Relaxed point defects in BiPb3RhIr3O14 (R-3m)

Each is one defect in a periodic cell, named by the atoms that it adds and removes. Nearby atoms may have rearranged, and its site needn't be the most stable one. Unless it was free, the lattice is the bulk crystal's, which may come from another functional.

One O vacancy (Bi4Ir12O55Pb12Rh4), relaxed in r2SCAN:
87
Lattice="-7.2544 -4.1884 5.9466 0 8.3767 5.9466 -7.2544 4.1884 -5.9466" pbc="T T T"
Bi -10.844 2.116 -2.967
Bi -3.664 2.116 -2.967
Bi -7.254 8.334 -2.967
O -8.744 3.328 -2.549
O -5.765 3.328 -2.549
O -7.254 5.908 -2.549
O -7.254 1.703 -1.06
O -9.407 5.431 -1.06
O -5.102 5.431 -1.06
O -10.717 2.189 -0.713
O -3.792 2.189 -0.713
O -7.254 8.187 -0.713
Pb -10.86 0.021 -0.004
Pb -3.649 0.021 -0.004
Pb -12.666 3.15 -0.004
Pb -1.843 3.15 -0.004
Pb -8.971 3.197 0.033
Pb -5.538 3.197 0.033
Pb -7.254 6.171 0.033
Pb -9.061 9.395 -0.004
Pb -5.448 9.395 -0.004
O -13.009 0.866 1.012
O -8.744 0.854 1.039
O -5.765 0.854 1.039
O -1.5 0.866 1.012
O -10.887 4.565 1.039
O -3.622 4.565 1.039
O -9.397 7.146 1.039
O -5.112 7.146 1.039
O -7.254 10.833 1.012
O -10.881 0.369 2.511
O -3.628 0.369 2.511
O -12.375 2.957 2.511
O -2.134 2.957 2.511
O -8.749 9.239 2.511
O -5.76 9.239 2.511
O -9.386 2.957 2.572
O -5.122 2.957 2.572
O -7.254 6.65 2.572
Ir -12.69 1.05 2.948
Ir -1.819 1.05 2.948
Bi -7.254 4.188 2.86
Ir -7.254 10.465 2.948
Ir -9.069 1.036 2.977
Ir -5.44 1.036 2.977
Ir -10.892 4.194 2.977
Ir -3.617 4.194 2.977
Ir -9.078 7.336 2.977
Ir -5.431 7.336 2.977
O -8.742 -0.867 3.431
O -5.767 -0.867 3.431
O -7.254 1.732 3.414
O -12.376 5.428 3.431
O -9.382 5.416 3.414
O -5.127 5.416 3.414
O -2.133 5.428 3.431
O -10.888 8.004 3.431
O -3.621 8.004 3.431
O -7.254 -2.467 4.907
O -9.387 1.226 4.913
O -5.122 1.226 4.913
O -10.886 3.823 4.913
O -3.623 3.823 4.913
O -7.254 4.188 4.917
O -13.018 7.516 4.907
O -8.754 7.516 4.913
O -5.755 7.516 4.913
O -1.491 7.516 4.907
Rh -10.872 2.1 5.944
Pb -7.254 2.097 5.92
Rh -3.637 2.1 5.944
Pb -9.065 5.234 5.92
Pb -5.444 5.234 5.92
Rh -7.254 8.365 5.944
O -7.254 -0.007 6.717
O -10.888 6.286 6.717
O -3.621 6.286 6.717
O -9.379 2.962 6.974
O -5.13 2.962 6.974
O -7.254 6.641 6.974
O -7.254 2.481 8.46
O -8.733 5.042 8.46
O -5.776 5.042 8.46
Ir -9.058 3.147 8.917
Ir -5.451 3.147 8.917
Ir -7.254 6.271 8.917
Rh -7.254 4.188 11.871
